Relaxed structures from a DFT study of these cases:
- RuO4 adsorbed on a full inhibitor layer of pivalic acid (bound by tBuCOOH + OH* → C5H9O2* + H2O; 0.7 per nm²) on methylated amorphous SiO2 (a model of SiOCH), with 2.8 Si-CH3 and 1.4 OH per nm²
- the reaction [C5H8O2]H* + RuO4 → [C5H8O2]ORuO2(OH)* at a full inhibitor layer of pivalic acid (bound by tBuCOOH + OH* → C5H9O2* + H2O; 0.7 per nm²) on methylated amorphous SiO2 (a model of SiOCH), with 2.8 Si-CH3 and 1.4 OH per nm²
- the reaction C-H* + RuO4 → C-(RuO4·H)* at a full inhibitor layer of pivalic acid (bound by tBuCOOH + OH* → C5H9O2* + H2O; 0.7 per nm²) on methylated amorphous SiO2 (a model of SiOCH), with 2.8 Si-CH3 and 1.4 OH per nm²

They can include metastable forms and reference structures, such as a clean host or a free molecule. Learned potentials proposed many of the starting structures, and made any amorphous part.

A slab (C9H28O61RuSi29), relaxed in r2SCAN+rVV10 with the first 34 atoms held:
128
Lattice="12.0481 0 0 -0.1842 12.0409 0 0 0 25" pbc="T T F"
H 6.495 8.504 6
H 1.397 2.37 6.221
H 5.891 4.253 6.189
H 11.44 11.547 6.236
O 0.269 11.591 6.618
O 0.771 2.226 6.933
O 8.161 3.645 7.092
H 10.633 4.226 7.212
Si 6.606 3.958 7.436
Si 6.571 8.685 7.449
Si 0.771 0.764 7.654
O 7.192 10.182 7.744
H 2.94 4.14 7.884
Si 9.444 3.98 8.027
O 5.941 2.668 8.148
O 7.549 7.546 8.092
O 5.076 8.57 8.086
O 2.237 0.405 8.21
O 6.488 5.182 8.481
O 9.145 0.083 8.704
O 11.695 0.874 8.784
O 9.067 5.368 8.81
O 3.884 10.753 8.875
O 9.703 2.679 8.951
Si 7.654 6.183 8.968
Si 7.948 10.878 9.001
Si 3.326 0.06 9.347
Si 10.2 1.178 9.301
Si 4.285 9.267 9.312
O 8.806 9.659 9.647
O 2.968 8.441 9.835
O 6.863 11.426 10.101
O 5.329 9.28 10.562
O 2.308 11.819 10.685
Si 3.015 4.302 9.33
O 3.021 5.896 9.47
O 4.476 1.162 9.661
Si 5.366 2.514 9.67
O 4.378 3.741 9.993
O 1.792 3.611 10.143
O 7.3 6.459 10.516
Si 2.85 7.025 10.583
O 6.538 2.636 10.809
O 10.328 1.093 10.905
Si 9.198 9.477 11.214
O 1.407 6.778 11.29
O 10.682 9.998 11.485
O 11.72 3.28 11.55
O 4.129 7.041 11.593
Si 1.292 3.315 11.656
O 9.01 7.963 11.718
Si 7.092 11.474 11.715
Si 10.472 2.336 11.93
O 9.047 3.159 11.879
Si 4.967 8.409 11.925
Si 7.581 2.42 12.034
Si 7.666 7.089 11.951
Si 1.988 0.283 12.128
O 7.938 0.855 12.055
O 8.174 10.354 12.095
O 1.935 1.919 12.19
O 0.296 11.817 12.281
O 6.407 7.965 12.519
O 1.704 4.565 12.646
O 5.865 11.294 12.749
Si 1.165 6.115 12.758
Si 11.447 10.591 12.779
O 3.996 9.263 12.885
O 7.995 5.96 13.035
O 2.74 11.612 13.236
O 0.295 9.352 13.289
O 10.777 1.807 13.422
O 11.709 6.104 13.371
O 7.09 2.775 13.54
O 4.157 2.769 13.716
H 9.217 3.905 13.736
O 1.936 7.164 13.741
O 10.377 11.216 13.856
Si 3.347 10.293 13.966
Si 1.151 8.475 14.352
Si 5.947 11.279 14.414
Si 10.288 0.666 14.45
O 9.183 4.291 14.622
Si 8.506 5.781 14.572
H 7.007 9.136 14.717
H 8.25 10.377 14.727
O 8.76 0.992 14.804
O 6.214 0.762 14.94
Si 7.384 1.879 14.906
Si 11.303 6.485 14.941
O 9.713 6.822 14.945
O 2.295 9.468 14.891
O 4.511 10.762 14.958
O 1.742 2.715 15.06
Ru 3.353 3.202 15.126
C 7.242 10.146 15.058
O 3.434 4.872 15.346
O 0.761 11.946 15.251
H 6.224 5.511 15.432
O 0.067 7.855 15.384
C 7.111 6.069 15.733
H 6.852 7.13 15.721
H 11.488 4.168 15.759
O 11.059 0.817 15.908
C 0.251 0.327 16.143
C 11.818 5.149 16.098
H 0.86 5.153 16.181
H 7.212 10.154 16.151
O 4.093 2.442 16.435
C 7.331 2.781 16.502
H 6.514 3.497 16.558
H 8.267 3.295 16.706
H 7.365 5.803 16.76
H 11.413 5.326 17.097
H 2.759 0.493 17.226
H 7.157 2.032 17.278
H 1.992 10.879 17.364
C 0.625 0.339 17.61
H 1.134 2.457 17.648
C 1.877 11.888 17.761
H 11.584 10.42 17.926
H 11.498 2.118 18.068
C 0.474 1.759 18.168
C 11.522 11.43 18.337
H 10.492 11.778 18.256
H 2.152 11.885 18.817
H 0.744 1.76 19.226
H 11.792 11.385 19.393

A slab (C9H28O61RuSi29), relaxed in r2SCAN+rVV10 with the first 34 atoms held:
128
Lattice="12.0481 0 0 -0.1842 12.0409 0 0 0 25" pbc="T T F"
H 6.495 8.504 6
H 1.397 2.37 6.221
H 5.891 4.253 6.189
H 11.44 11.547 6.236
O 0.269 11.591 6.618
O 0.771 2.226 6.933
O 8.161 3.645 7.092
H 10.633 4.226 7.212
Si 6.606 3.958 7.436
Si 6.571 8.685 7.449
Si 0.771 0.764 7.654
O 7.192 10.182 7.744
H 2.94 4.14 7.884
Si 9.444 3.98 8.027
O 5.941 2.668 8.148
O 7.549 7.546 8.092
O 5.076 8.57 8.086
O 2.237 0.405 8.21
O 6.488 5.182 8.481
O 9.145 0.083 8.704
O 11.695 0.874 8.784
O 9.067 5.368 8.81
O 3.884 10.753 8.875
O 9.703 2.679 8.951
Si 7.654 6.183 8.968
Si 7.948 10.878 9.001
Si 3.326 0.06 9.347
Si 10.2 1.178 9.301
Si 4.285 9.267 9.312
O 8.806 9.659 9.647
O 2.968 8.441 9.835
O 6.863 11.426 10.101
O 5.329 9.28 10.562
O 2.308 11.819 10.685
Si 3.015 4.302 9.33
O 3.022 5.896 9.47
O 4.476 1.162 9.661
Si 5.366 2.514 9.67
O 4.379 3.741 9.993
O 1.792 3.61 10.144
O 7.3 6.458 10.516
Si 2.85 7.025 10.583
O 6.538 2.636 10.81
O 10.329 1.093 10.905
Si 9.199 9.476 11.213
O 1.408 6.778 11.291
O 10.683 9.995 11.483
O 11.719 3.281 11.55
O 4.129 7.041 11.593
Si 1.291 3.315 11.656
O 9.009 7.963 11.718
Si 7.093 11.473 11.715
Si 10.472 2.336 11.93
O 9.048 3.159 11.879
Si 4.967 8.409 11.925
Si 7.581 2.419 12.034
Si 7.666 7.089 11.951
Si 1.988 0.283 12.128
O 7.939 0.855 12.055
O 8.175 10.354 12.095
O 1.933 1.918 12.192
O 0.297 11.814 12.279
O 6.407 7.966 12.519
O 1.704 4.564 12.647
O 5.866 11.294 12.75
Si 1.167 6.115 12.759
Si 11.448 10.588 12.777
O 3.997 9.263 12.886
O 7.993 5.961 13.036
O 2.742 11.612 13.234
O 0.297 9.35 13.287
O 10.778 1.804 13.42
O 11.71 6.105 13.372
O 7.092 2.774 13.541
O 4.155 2.755 13.701
H 9.218 3.907 13.734
O 1.938 7.164 13.742
O 10.378 11.212 13.853
Si 3.347 10.294 13.966
Si 10.289 0.661 14.447
Si 1.152 8.475 14.352
Si 5.947 11.28 14.416
O 9.185 4.293 14.62
Si 8.507 5.782 14.572
H 6.991 9.134 14.747
H 8.247 10.363 14.705
O 8.76 0.986 14.799
O 6.214 0.763 14.941
Si 7.388 1.877 14.906
Si 11.303 6.487 14.942
O 9.714 6.824 14.944
O 2.295 9.471 14.892
O 4.512 10.764 14.958
O 1.764 2.727 15.086
Ru 3.375 3.218 15.115
C 7.243 10.149 15.061
O 0.768 11.962 15.245
O 3.459 4.891 15.301
H 6.227 5.512 15.441
O 0.069 7.856 15.385
C 7.116 6.069 15.738
H 6.858 7.13 15.728
H 11.472 4.173 15.776
O 11.058 0.812 15.906
C 0.255 0.336 16.138
C 11.817 5.153 16.101
H 0.861 5.143 16.171
H 7.235 10.182 16.153
O 4.137 2.487 16.427
C 7.346 2.778 16.503
H 6.536 3.502 16.561
H 8.287 3.283 16.705
H 7.375 5.802 16.763
H 11.429 5.344 17.104
H 2.751 0.646 17.248
H 7.166 2.03 17.279
H 2.087 10.995 17.32
C 0.628 0.347 17.606
H 0.992 2.494 17.677
C 1.906 11.979 17.752
H 11.731 10.363 17.893
H 11.389 2.033 18.112
C 0.389 1.743 18.192
H 10.532 11.633 18.206
C 11.584 11.362 18.307
H 2.174 11.956 18.81
H 0.672 1.743 19.247
H 11.834 11.332 19.369

A slab (C9H28O57Si29), relaxed in r2SCAN+rVV10 with the first 34 atoms held:
123
Lattice="12.0481 0 0 -0.1842 12.0409 0 0 0 27.5" pbc="T T F"
H 6.495 8.504 6
H 1.397 2.37 6.221
H 5.891 4.253 6.189
H 11.44 11.547 6.235
O 0.269 11.591 6.618
O 0.771 2.226 6.933
O 8.161 3.645 7.092
H 10.633 4.226 7.212
Si 6.606 3.958 7.436
Si 6.571 8.685 7.449
Si 0.771 0.764 7.654
O 7.192 10.182 7.743
H 2.94 4.14 7.884
Si 9.444 3.98 8.027
O 5.941 2.668 8.148
O 7.549 7.546 8.092
O 5.076 8.57 8.086
O 2.237 0.405 8.21
O 6.488 5.182 8.481
O 9.145 0.083 8.704
O 11.695 0.874 8.784
O 9.067 5.368 8.81
O 3.884 10.753 8.875
O 9.703 2.679 8.951
Si 7.654 6.183 8.968
Si 7.948 10.878 9
Si 3.326 0.06 9.347
Si 10.2 1.178 9.301
Si 4.285 9.267 9.312
O 8.806 9.659 9.647
O 2.968 8.441 9.835
O 6.863 11.426 10.101
O 5.329 9.28 10.562
O 2.308 11.819 10.685
Si 3.012 4.297 9.332
O 3.007 5.892 9.467
O 4.476 1.163 9.659
Si 5.365 2.515 9.668
O 4.382 3.745 9.99
O 1.8 3.599 10.155
O 7.305 6.458 10.517
Si 2.85 7.023 10.579
O 6.539 2.63 10.805
O 10.322 1.09 10.906
Si 9.2 9.477 11.213
O 1.41 6.793 11.294
O 10.68 10.011 11.483
O 11.731 3.259 11.555
O 4.139 7.028 11.577
Si 1.305 3.31 11.673
O 9.016 7.964 11.718
Si 7.09 11.465 11.715
Si 10.47 2.333 11.93
O 9.042 3.154 11.88
Si 4.97 8.397 11.919
Si 7.576 2.412 12.032
Si 7.673 7.087 11.951
Si 2.002 0.288 12.136
O 7.93 0.847 12.062
O 8.177 10.352 12.097
O 1.969 1.924 12.215
O 0.307 11.82 12.278
O 6.411 7.96 12.517
O 1.689 4.573 12.648
O 5.862 11.267 12.746
Si 1.16 6.119 12.755
Si 11.448 10.602 12.773
O 3.988 9.228 12.889
O 8.004 5.96 13.036
O 2.757 11.586 13.22
O 0.281 9.355 13.293
O 10.758 1.816 13.428
O 11.698 6.125 13.358
O 7.064 2.762 13.533
H 9.208 3.886 13.737
O 1.93 7.165 13.749
O 10.406 11.231 13.876
Si 3.35 10.274 13.959
Si 1.138 8.476 14.352
Si 5.95 11.251 14.411
Si 10.281 0.679 14.463
O 9.17 4.273 14.622
Si 8.503 5.767 14.575
H 7.031 9.118 14.727
H 8.262 10.371 14.712
O 8.748 0.996 14.814
O 6.202 0.735 14.93
Si 7.358 1.865 14.899
Si 11.303 6.479 14.936
O 2.268 9.491 14.893
O 9.712 6.8 14.964
O 4.521 10.716 14.957
O 1.038 0.462 15.102
C 7.259 10.134 15.055
H 6.23 5.462 15.43
O 0.06 7.852 15.388
C 7.102 6.044 15.729
H 6.823 7.1 15.707
H 11.427 4.163 15.752
O 11.041 0.825 15.929
C 0.322 0.594 16.064
H 0.885 5.054 16.052
C 11.842 5.122 16.058
H 7.242 10.153 16.147
C 7.247 2.765 16.493
H 6.338 3.363 16.551
H 8.107 3.399 16.684
H 7.356 5.791 16.759
H 2.45 11.534 17.013
H 2.76 1.246 17.094
H 11.53 5.324 17.085
H 7.188 2.004 17.275
C 0.766 0.489 17.507
H 0.248 10.373 17.521
C 2.287 0.376 17.55
H 0.717 2.636 17.875
C -0.061 11.257 18.083
H 10.899 11.319 18.064
C 0.288 1.719 18.286
H 11.251 1.807 18.262
H 2.617 0.304 18.588
H 0.262 11.131 19.119
H 0.608 1.632 19.326

A slab (C9H28O57Si29), relaxed in r2SCAN+rVV10 with the first 34 atoms held:
123
Lattice="12.0481 0 0 -0.1842 12.0409 0 0 0 27.5" pbc="T T F"
H 6.495 8.504 6
H 1.397 2.37 6.221
H 5.891 4.253 6.189
H 11.44 11.547 6.235
O 0.269 11.591 6.618
O 0.771 2.226 6.933
O 8.161 3.645 7.092
H 10.633 4.226 7.212
Si 6.606 3.958 7.436
Si 6.571 8.685 7.449
Si 0.771 0.764 7.654
O 7.192 10.182 7.743
H 2.94 4.14 7.884
Si 9.444 3.98 8.027
O 5.941 2.668 8.148
O 7.549 7.546 8.092
O 5.076 8.57 8.086
O 2.237 0.405 8.21
O 6.488 5.182 8.481
O 9.145 0.083 8.704
O 11.695 0.874 8.784
O 9.067 5.368 8.81
O 3.884 10.753 8.875
O 9.703 2.679 8.951
Si 7.654 6.183 8.968
Si 7.948 10.878 9
Si 3.326 0.06 9.347
Si 10.2 1.178 9.301
Si 4.285 9.267 9.312
O 8.806 9.659 9.647
O 2.968 8.441 9.835
O 6.863 11.426 10.101
O 5.329 9.28 10.562
O 2.308 11.819 10.685
Si 3.011 4.297 9.332
O 3.004 5.892 9.468
O 4.476 1.163 9.659
Si 5.364 2.515 9.668
O 4.382 3.746 9.989
O 1.8 3.597 10.155
O 7.305 6.457 10.517
Si 2.849 7.023 10.579
O 6.538 2.63 10.805
O 10.322 1.09 10.906
Si 9.2 9.477 11.213
O 1.409 6.796 11.295
O 10.679 10.01 11.484
O 11.731 3.26 11.555
O 4.138 7.028 11.578
Si 1.305 3.309 11.673
O 9.016 7.963 11.718
Si 7.09 11.465 11.714
Si 10.47 2.334 11.929
O 9.042 3.155 11.878
Si 4.97 8.397 11.919
Si 7.576 2.413 12.032
Si 7.673 7.086 11.952
Si 2.002 0.288 12.136
O 7.931 0.847 12.062
O 8.177 10.352 12.097
O 1.97 1.924 12.216
O 0.306 11.822 12.276
O 6.411 7.96 12.517
O 1.689 4.574 12.647
O 5.862 11.267 12.745
Si 1.159 6.12 12.755
Si 11.449 10.602 12.772
O 3.987 9.228 12.888
O 8.003 5.959 13.037
O 2.755 11.584 13.219
O 0.286 9.357 13.29
O 10.757 1.817 13.427
O 11.697 6.126 13.358
O 7.065 2.762 13.533
H 9.213 3.887 13.735
O 1.93 7.165 13.75
O 10.408 11.231 13.876
Si 3.35 10.274 13.958
Si 1.139 8.477 14.351
Si 5.95 11.251 14.41
Si 10.283 0.68 14.463
O 9.172 4.272 14.621
Si 8.503 5.765 14.575
H 7.032 9.118 14.722
H 8.263 10.372 14.719
O 8.75 0.994 14.815
O 6.203 0.735 14.929
Si 7.359 1.865 14.899
Si 11.303 6.481 14.936
O 2.268 9.49 14.894
O 9.711 6.8 14.964
O 4.521 10.717 14.956
O 1.044 0.496 15.093
C 7.258 10.133 15.054
H 6.231 5.456 15.431
O 0.057 7.856 15.386
C 7.102 6.039 15.731
H 6.823 7.094 15.71
H 11.427 4.167 15.758
O 11.045 0.824 15.928
H 0.888 5.058 16.049
C 0.328 0.603 16.057
C 11.845 5.126 16.06
H 7.233 10.149 16.147
C 7.246 2.763 16.494
H 6.332 3.352 16.556
H 8.101 3.404 16.684
H 7.358 5.785 16.76
H 2.45 11.516 16.992
H 2.772 1.226 17.097
H 11.538 5.332 17.088
H 7.198 2 17.275
C 2.293 0.352 17.541
C 0.773 0.475 17.499
H 0.237 10.362 17.487
H 0.739 2.618 17.893
H 10.898 11.314 18.047
C -0.062 11.241 18.061
C 0.302 1.7 18.292
H 11.265 1.795 18.267
H 2.622 0.264 18.578
H 0.264 11.099 19.094
H 0.62 1.599 19.332

A slab (C9H28O61RuSi29), relaxed in r2SCAN+rVV10 with the first 34 atoms held:
128
Lattice="12.0481 0 0 -0.1842 12.0409 0 0 0 25" pbc="T T F"
H 6.495 8.504 6
H 1.397 2.37 6.221
H 5.891 4.253 6.189
H 11.44 11.547 6.236
O 0.269 11.591 6.618
O 0.771 2.226 6.933
O 8.161 3.645 7.092
H 10.633 4.226 7.212
Si 6.606 3.958 7.436
Si 6.571 8.685 7.449
Si 0.771 0.764 7.654
O 7.192 10.182 7.744
H 2.94 4.14 7.884
Si 9.444 3.98 8.027
O 5.941 2.668 8.148
O 7.549 7.546 8.092
O 5.076 8.57 8.086
O 2.237 0.405 8.21
O 6.488 5.182 8.481
O 9.145 0.083 8.704
O 11.695 0.874 8.784
O 9.067 5.368 8.81
O 3.884 10.753 8.875
O 9.703 2.679 8.951
Si 7.654 6.183 8.968
Si 7.948 10.878 9.001
Si 3.326 0.06 9.347
Si 10.2 1.178 9.301
Si 4.285 9.267 9.312
O 8.806 9.659 9.647
O 2.968 8.441 9.835
O 6.863 11.426 10.101
O 5.329 9.28 10.562
O 2.308 11.819 10.685
Si 3.017 4.3 9.329
O 3.023 5.897 9.443
O 4.474 1.161 9.655
Si 5.358 2.513 9.661
O 4.383 3.744 9.991
O 1.803 3.614 10.159
O 7.315 6.44 10.525
Si 2.857 7.016 10.566
O 6.543 2.607 10.782
O 10.322 1.105 10.91
Si 9.198 9.471 11.217
O 1.416 6.766 11.271
O 11.73 3.277 11.55
O 10.664 10.024 11.524
O 4.144 7.024 11.561
Si 1.307 3.314 11.674
O 9.013 7.956 11.717
Si 7.093 11.462 11.708
O 9.026 3.169 11.849
Si 10.459 2.365 11.919
Si 4.968 8.39 11.914
Si 7.578 2.413 12.005
Si 7.67 7.076 11.962
Si 1.998 0.285 12.137
O 7.93 0.841 12.09
O 8.167 10.343 12.097
O 1.955 1.921 12.209
O 0.299 11.826 12.293
O 6.411 7.964 12.512
O 1.697 4.567 12.662
Si 1.173 6.119 12.744
O 5.85 11.247 12.716
Si 11.416 10.637 12.818
O 3.988 9.221 12.886
O 7.985 5.979 13.086
O 2.759 11.577 13.213
O 11.712 6.115 13.345
O 10.721 1.887 13.44
O 0.221 9.389 13.381
O 7.034 2.761 13.495
O 4.642 4.862 13.679
O 1.928 7.194 13.715
O 10.349 11.311 13.884
Si 3.345 10.264 13.954
H 9.168 3.942 14.061
Si 1.13 8.477 14.37
Si 5.963 11.19 14.368
Si 10.277 0.758 14.499
H 7.136 9.106 14.622
Si 8.42 5.903 14.659
H 8.295 10.421 14.717
O 3.97 2.269 14.756
O 6.243 0.681 14.886
O 8.763 1.137 14.935
Si 7.32 1.894 14.859
O 8.868 4.336 14.889
Si 11.315 6.457 14.925
O 9.742 6.829 14.914
O 2.277 9.48 14.896
O 4.532 10.707 14.943
H 4.695 1.666 15.008
C 7.295 10.112 15.008
O 0.997 0.225 15.106
Ru 4.283 4.078 15.115
H 6.143 6.49 15.41
O 0.097 7.799 15.415
H 11.367 4.111 15.658
C 7.148 6.521 15.831
O 11.089 0.926 15.931
C 11.772 5.056 16.019
C 0.352 0.586 16.058
O 5.903 3.958 16.062
H 0.812 4.974 16.079
H 7.39 7.553 16.082
H 7.23 10.081 16.099
O 3.115 4.51 16.253
C 6.765 2.861 16.366
H 2.922 0.954 16.829
H 7.141 5.943 16.754
H 7.611 3.309 16.895
H 11.398 5.219 17.033
H 6.271 2.164 17.054
H 2.301 11.316 17.146
H 1.289 2.83 17.351
C 2.345 0.301 17.487
C 0.87 0.695 17.475
H 11.704 2.45 17.929
C 0.701 2.141 17.959
H -0.06 10.753 18.002
H 11.047 0.03 18.378
C -0.135 11.783 18.358
H 2.735 0.39 18.503
H 1.055 2.214 18.99
H 0.255 11.819 19.377

A slab (C9H28O57Si29), relaxed in r2SCAN+rVV10 with the first 34 atoms held:
123
Lattice="12.0481 0 0 -0.1842 12.0409 0 0 0 27.5" pbc="T T F"
H 6.495 8.504 6
H 1.397 2.37 6.221
H 5.891 4.253 6.189
H 11.44 11.547 6.235
O 0.269 11.591 6.618
O 0.771 2.226 6.933
O 8.161 3.645 7.092
H 10.633 4.226 7.212
Si 6.606 3.958 7.436
Si 6.571 8.685 7.449
Si 0.771 0.764 7.654
O 7.192 10.182 7.743
H 2.94 4.14 7.884
Si 9.444 3.98 8.027
O 5.941 2.668 8.148
O 7.549 7.546 8.092
O 5.076 8.57 8.086
O 2.237 0.405 8.21
O 6.488 5.182 8.481
O 9.145 0.083 8.704
O 11.695 0.874 8.784
O 9.067 5.368 8.81
O 3.884 10.753 8.875
O 9.703 2.679 8.951
Si 7.654 6.183 8.968
Si 7.948 10.878 9
Si 3.326 0.06 9.347
Si 10.2 1.178 9.301
Si 4.285 9.267 9.312
O 8.806 9.659 9.647
O 2.968 8.441 9.835
O 6.863 11.426 10.101
O 5.329 9.28 10.562
O 2.308 11.819 10.685
Si 3.012 4.298 9.331
O 3.01 5.894 9.463
O 4.476 1.163 9.658
Si 5.364 2.515 9.668
O 4.382 3.745 9.989
O 1.798 3.604 10.153
O 7.305 6.457 10.517
Si 2.851 7.022 10.577
O 6.535 2.628 10.809
O 10.322 1.091 10.905
Si 9.199 9.477 11.213
O 1.411 6.791 11.291
O 10.676 10.015 11.486
O 11.729 3.262 11.551
O 4.14 7.027 11.575
Si 1.304 3.311 11.671
O 9.017 7.963 11.717
Si 7.089 11.464 11.715
Si 10.468 2.338 11.926
O 9.038 3.157 11.873
Si 4.971 8.396 11.918
Si 7.576 2.411 12.034
Si 7.674 7.086 11.951
Si 2.002 0.29 12.136
O 7.932 0.845 12.064
O 8.175 10.351 12.098
O 1.971 1.925 12.207
O 0.308 11.82 12.277
O 6.412 7.96 12.516
O 1.69 4.573 12.647
O 5.861 11.265 12.745
Si 1.161 6.119 12.753
Si 11.448 10.604 12.775
O 3.988 9.226 12.889
O 8.005 5.959 13.036
O 2.755 11.585 13.22
O 0.279 9.354 13.292
O 10.749 1.825 13.424
O 11.699 6.127 13.355
O 7.07 2.757 13.538
H 9.203 3.884 13.737
O 1.931 7.167 13.746
O 10.418 11.238 13.886
Si 3.351 10.273 13.956
Si 1.137 8.476 14.351
Si 5.952 11.245 14.41
Si 10.292 0.689 14.468
O 9.169 4.272 14.623
Si 8.503 5.766 14.575
H 7.031 9.11 14.718
H 8.263 10.363 14.715
O 8.758 0.993 14.83
O 6.211 0.727 14.931
Si 7.364 1.861 14.905
Si 11.304 6.477 14.934
O 2.265 9.494 14.891
O 1.068 0.69 15.026
O 9.713 6.799 14.964
O 4.521 10.715 14.955
C 7.258 10.124 15.051
H 6.231 5.457 15.432
O 0.062 7.849 15.387
H 11.418 4.161 15.744
C 7.101 6.045 15.728
H 6.817 7.099 15.7
O 11.074 0.851 15.922
C 0.375 0.753 16.011
H 0.882 5.041 16.048
C 11.84 5.117 16.053
H 7.235 10.139 16.143
C 7.237 2.764 16.496
H 6.326 3.361 16.543
H 8.094 3.4 16.694
H 2.897 0.132 16.826
H 7.357 5.799 16.759
H 2.659 1.863 17.048
H 11.528 5.319 17.08
H 7.172 2.005 17.28
H 0.844 10.544 17.328
C 0.881 0.677 17.437
C 2.394 0.88 17.439
H 0.385 2.736 17.942
H 11.325 11.129 17.921
C 0.353 11.304 17.939
H 11.159 1.574 18.335
C 0.189 1.727 18.31
H 2.769 0.802 18.462
H 0.705 11.195 18.967
H 0.574 1.657 19.329

A slab (C9H28O61RuSi29), relaxed in r2SCAN+rVV10 with the first 34 atoms held:
128
Lattice="12.0481 0 0 -0.1842 12.0409 0 0 0 25" pbc="T T F"
H 6.495 8.504 6
H 1.397 2.37 6.221
H 5.891 4.253 6.189
H 11.44 11.547 6.236
O 0.269 11.591 6.618
O 0.771 2.226 6.933
O 8.161 3.645 7.092
H 10.633 4.226 7.212
Si 6.606 3.958 7.436
Si 6.571 8.685 7.449
Si 0.771 0.764 7.654
O 7.192 10.182 7.744
H 2.94 4.14 7.884
Si 9.444 3.98 8.027
O 5.941 2.668 8.148
O 7.549 7.546 8.092
O 5.076 8.57 8.086
O 2.237 0.405 8.21
O 6.488 5.182 8.481
O 9.145 0.083 8.704
O 11.695 0.874 8.784
O 9.067 5.368 8.81
O 3.884 10.753 8.875
O 9.703 2.679 8.951
Si 7.654 6.183 8.968
Si 7.948 10.878 9.001
Si 3.326 0.06 9.347
Si 10.2 1.178 9.301
Si 4.285 9.267 9.312
O 8.806 9.659 9.647
O 2.968 8.441 9.835
O 6.863 11.426 10.101
O 5.329 9.28 10.562
O 2.308 11.819 10.685
Si 3.014 4.296 9.334
O 2.983 5.89 9.49
O 4.475 1.167 9.662
Si 5.369 2.518 9.673
O 4.39 3.754 9.987
O 1.811 3.571 10.148
O 7.283 6.468 10.506
Si 2.833 7.029 10.598
O 6.543 2.636 10.817
O 10.339 1.095 10.904
Si 9.199 9.472 11.212
O 1.405 6.787 11.34
O 10.685 9.99 11.481
O 11.746 3.274 11.569
O 4.128 7.041 11.59
Si 1.323 3.308 11.673
O 9.007 7.957 11.711
Si 7.099 11.474 11.715
Si 10.489 2.338 11.928
O 9.063 3.161 11.877
Si 7.656 7.092 11.938
Si 4.966 8.406 11.923
O 7.956 0.853 12.044
Si 7.597 2.418 12.034
Si 2.003 0.286 12.133
O 8.179 10.353 12.096
O 1.963 1.917 12.228
O 0.31 11.806 12.264
O 6.408 7.973 12.518
O 1.74 4.563 12.638
Si 1.211 6.102 12.815
Si 11.462 10.582 12.765
O 5.879 11.304 12.763
O 4.009 9.251 12.903
O 7.963 5.942 13.004
O 2.769 11.6 13.215
O 0.302 9.342 13.284
O 10.783 1.801 13.422
O 11.779 6.034 13.497
O 7.122 2.755 13.551
H 9.265 3.948 13.727
O 1.97 7.2 13.755
O 10.411 11.201 13.865
Si 3.36 10.296 13.966
Si 10.302 0.651 14.44
Si 1.163 8.489 14.36
Si 5.962 11.269 14.427
Si 8.513 5.824 14.53
O 9.249 4.363 14.601
O 4.291 2.952 14.681
H 6.998 9.108 14.715
H 8.254 10.336 14.718
O 8.775 0.948 14.799
O 9.683 6.935 14.825
Si 7.409 1.858 14.913
O 2.281 9.515 14.903
O 6.243 0.74 14.985
Si 11.255 6.542 14.988
O 4.519 10.762 14.968
O 1.01 0.21 15.063
C 7.246 10.115 15.057
H 6.284 5.43 15.428
O 0.079 7.879 15.403
O 2.31 4.884 15.555
C 7.131 6.055 15.717
H 6.799 7.095 15.699
H 1.455 4.463 15.753
O 11.088 0.839 15.905
C 0.352 0.577 16.006
Ru 3.603 3.63 16.046
H 11.498 4.278 15.979
H 7.226 10.12 16.149
C 11.451 5.303 16.355
C 7.453 2.759 16.508
H 2.945 0.765 16.562
O 2.098 2.658 16.587
H 8.402 3.274 16.638
H 6.644 3.472 16.643
H 7.406 5.81 16.743
H 10.57 5.347 17
H 0.27 5.525 16.977
C 2.316 1.393 17.201
H 7.356 2.003 17.292
H 1.607 10.771 17.272
C 0.944 0.736 17.397
O 4.422 4.14 17.423
H 11.931 2.556 17.937
C 0.985 11.359 17.948
H 0.03 10.847 18.078
H 2.8 1.533 18.175
C 0.066 1.558 18.335
H 11.152 1.071 18.488
H 1.474 11.418 18.923
H 0.56 1.658 19.303
